Relaxed structures: ZnSe0.75Te0.25/MgS on GaAs(001)

Each layer is strained to the substrate's lattice, and an alloy is one quasirandom cell.

A superlattice of the two layers (Mg24S24Se18Te6Zn24), relaxed in r2SCAN:
96
Lattice="7.9917 0 0 0 7.9917 0 0 0 34.5631" pbc="T T T"
Zn 0.074 3.971 0.634
Zn -0.001 0.022 0.719
Zn 3.927 3.995 0.667
Zn 4.003 0.003 0.766
Se 1.981 0.016 2.148
Se 1.984 3.968 2.139
Se 6.017 0.026 2.188
Te 6.013 3.97 2.193
Zn 1.915 5.986 3.518
Zn 2.001 1.991 3.605
Zn 6.089 6.084 3.663
Zn 6.01 1.91 3.764
Se 0.064 1.973 5.115
Se 3.949 1.978 5.108
Se 0.057 5.992 5.107
Te 3.95 6.007 5.106
Zn 0.087 3.981 6.539
Zn 0.101 7.975 6.547
Zn 3.9 0.085 6.645
Zn 3.907 3.905 6.61
Se 1.976 0.003 8.11
Te 6.018 0.005 8.116
Se 1.98 3.978 8.107
Te 6.009 3.978 8.114
Zn 1.987 1.98 9.54
Zn 1.993 5.999 9.534
Zn 5.985 5.986 9.741
Zn 6.006 1.992 9.757
Se 0.065 1.973 11.055
Se 3.935 1.975 11.055
Se 0.055 6.009 11.06
Se 3.93 6.011 11.061
Zn 0.1 3.978 12.426
Zn 3.884 3.992 12.443
Zn 0.024 0.01 12.511
Zn 3.969 0 12.529
Se 6.005 0.023 13.925
Te 6 3.976 13.93
Se 1.984 0.017 13.97
Se 1.98 3.973 13.97
Zn 1.911 5.994 15.348
Zn 1.997 1.991 15.434
Zn 6.081 6.087 15.412
Zn 6 1.911 15.501
Se 0.018 1.981 16.894
Se 3.982 1.981 16.897
Se 0.016 6.013 16.894
Te 3.979 6.012 16.902
Mg 7.989 3.994 18.449
Mg 0.014 0.005 18.484
Mg 3.98 0.109 18.603
Mg 3.996 3.889 18.569
S 6.024 0.024 19.937
S 1.965 3.98 19.927
S 6.024 3.979 19.926
S 1.965 0.024 19.966
Mg 1.991 5.989 21.331
Mg 5.998 5.995 21.323
Mg 1.971 2.012 21.373
Mg 6.018 2.005 21.364
S 3.997 2.006 22.742
S 3.997 5.996 22.729
S 7.988 5.996 22.744
S 7.988 2.006 22.79
Mg 3.995 0.002 24.146
Mg 3.995 4.005 24.149
Mg 7.99 4.013 24.17
Mg 7.991 7.985 24.166
S 2.002 0.002 25.562
S 5.987 0.002 25.56
S 2.002 4.004 25.562
S 5.987 4.004 25.56
Mg 1.998 2.004 26.968
Mg 5.992 2.005 26.964
Mg 1.999 5.999 26.972
Mg 5.992 5.998 26.968
S 3.998 2.007 28.371
S 7.989 2.007 28.371
S 3.998 5.994 28.37
S 7.989 5.994 28.371
Mg 4.005 0.002 29.767
Mg 7.983 0.004 29.772
Mg 3.998 4.002 29.784
Mg 7.99 4.001 29.789
S 2.001 7.989 31.149
S 2.002 4.004 31.19
S 5.991 4.004 31.197
S 5.991 7.99 31.185
Mg 2.013 1.98 32.561
Mg 5.982 1.996 32.59
Mg 2.002 6.017 32.581
Mg 5.993 6.001 32.61
S 0.016 1.973 33.944
S 3.983 1.973 33.993
S 0.016 6.016 33.991
S 3.983 6.02 34.003
